Relaxed crystal structures

MgV2O6 (C2/m), relaxed in HSE06:
{"group": "C2/m", "cell": {"a": 9.94, "b": 3.499, "c": 6.932, "beta": 98.65}, "sites": [["Mg", "2a", 0, 0, 0], ["V", "4i", 0.7446, 0, 0.3108], ["O", "4i", 0.8824, 0, 0.2147], ["O", "4i", 0.6121, 0, 0.1336], ["O", "4i", 0.2291, 0, 0.3938]]}

La2MgO4 (I4/mmm), relaxed in HSE06:
{"group": "I4/mmm", "cell": {"a": 4.063, "c": 12.354}, "sites": [["Mg", "2a", 0, 0, 0], ["La", "4e", 0, 0, 0.3522], ["O", "4c", 0, 0.5, 0], ["O", "4d", 0, 0.5, 0.25]]}

La2MgO4 (P4/nmm), relaxed in HSE06:
{"group": "P4/nmm", "origin": 2, "cell": {"a": 4.001, "c": 12.451}, "sites": [["La", "2c", 0.25, 0.25, 0.102], ["La", "2c", 0.25, 0.25, 0.3845], ["Mg", "2c", 0.25, 0.25, 0.7298], ["O", "4f", 0.75, 0.25, 0.2536], ["O", "2c", 0.25, 0.25, 0.5685], ["O", "2a", 0.75, 0.25, 0]]}

MgTi2O5 (Cmcm), relaxed in PBEsol:
{"group": "Cmcm", "cell": {"a": 3.725, "b": 9.712, "c": 9.994}, "sites": [["Mg", "4c", 0, 0.197, 0.25], ["Ti", "8f", 0, 0.1329, 0.5665], ["O", "4c", 0, 0.7847, 0.25], ["O", "8f", 0, 0.0464, 0.1131], ["O", "8f", 0, 0.3137, 0.0617]]}

MgTa2O6 (Fddd), relaxed in HSE06:
{"group": "Fddd", "origin": 1, "cell": {"a": 5.449, "b": 16.401, "c": 10.051}, "sites": [["Mg", "8a", 0, 0, 0], ["Ta", "16f", 0, 0.3333, 0], ["O", "16g", 0, 0, 0.2109], ["O", "32h", -0.0041, 0.3355, 0.202]]}

Bi2MgO4 (P4/ncc), relaxed in PBEsol:
{"group": "P4/ncc", "origin": 2, "cell": {"a": 8.508, "c": 5.491}, "sites": [["Mg", "4c", 0.25, 0.25, -0.0885], ["Bi", "8f", 0.5855, 0.4145, 0.25], ["O", "16g", 0.4424, 0.1467, 0.0987]]}

Bi2MgO4 (P4/ncc), no spin, relaxed in HSE06:
{"group": "P4/ncc", "origin": 2, "cell": {"a": 8.696, "c": 5.861}, "sites": [["Mg", "4c", 0.25, 0.25, 0.033], ["Bi", "8f", 0.5765, 0.4235, 0.25], ["O", "16g", 0.4468, 0.1394, 0.0876]]}

MgTa2O6 (I41/amd), relaxed in HSE06:
{"group": "I4_1/amd", "origin": 1, "cell": {"a": 3.877, "c": 30.654}, "sites": [["Mg", "4a", 0, 0, 0], ["Ta", "8e", 0, 0, 0.3303], ["O", "8e", 0, 0, 0.0766], ["O", "8e", 0, 0, 0.2701], ["O", "8e", 0, 0, 0.4024]]}

MgNb2O6 (I41/amd), relaxed in HSE06:
{"group": "I4_1/amd", "origin": 1, "cell": {"a": 3.873, "c": 30.454}, "sites": [["Mg", "4a", 0, 0, 0], ["Nb", "8e", 0, 0, 0.33], ["O", "8e", 0, 0, 0.0758], ["O", "8e", 0, 0, 0.2698], ["O", "8e", 0, 0, 0.4027]]}

MgWO4 (C2), relaxed in PBEsol:
{"group": "C2", "cell": {"a": 5.514, "b": 5.504, "c": 5.561, "beta": 117.7}, "sites": [["Mg", "2a", 0, 0, 0], ["W", "2b", 0, 0.3133, 0.5], ["O", "4c", 0.2371, 0.0292, 0.4663], ["O", "4c", -0.1841, 0.2516, 0.1275]]}

MgNb2O6 (C2/m), relaxed in PBEsol:
{"group": "C2/m", "cell": {"a": 9.827, "b": 3.74, "c": 6.681, "beta": 115.4}, "sites": [["Mg", "2a", 0, 0, 0], ["Nb", "4i", 0.8185, 0, 0.3559], ["O", "4i", 0.9841, 0, 0.2925], ["O", "4i", 0.6516, 0, 0.0966], ["O", "4i", 0.3035, 0, 0.4327]]}

MgNb2O6 (C2), relaxed in PBEsol:
{"group": "C2", "cell": {"a": 9.833, "b": 3.778, "c": 6.607, "beta": 114.39}, "sites": [["Mg", "2a", 0, 0.13, 0], ["Nb", "4c", 0.82, 0.0422, 0.3578], ["O", "4c", 0.986, 0.0441, 0.2922], ["O", "4c", 0.6574, 0.0308, 0.0981], ["O", "4c", 0.3045, 0.0414, 0.4322]]}

MgNb2O6 (C2/c), relaxed in HSE06:
{"group": "C2/c", "cell": {"a": 5.515, "b": 5.514, "c": 15.355, "beta": 101.06}, "sites": [["Mg", "4e", 0, 0.1131, 0.25], ["Nb", "8f", 0.3529, 0.15, -0.089], ["O", "8f", 0.0825, -0.1143, -0.0977], ["O", "8f", 0.2711, 0.133, -0.2102], ["O", "8f", 0.3958, 0.1161, 0.0554]]}
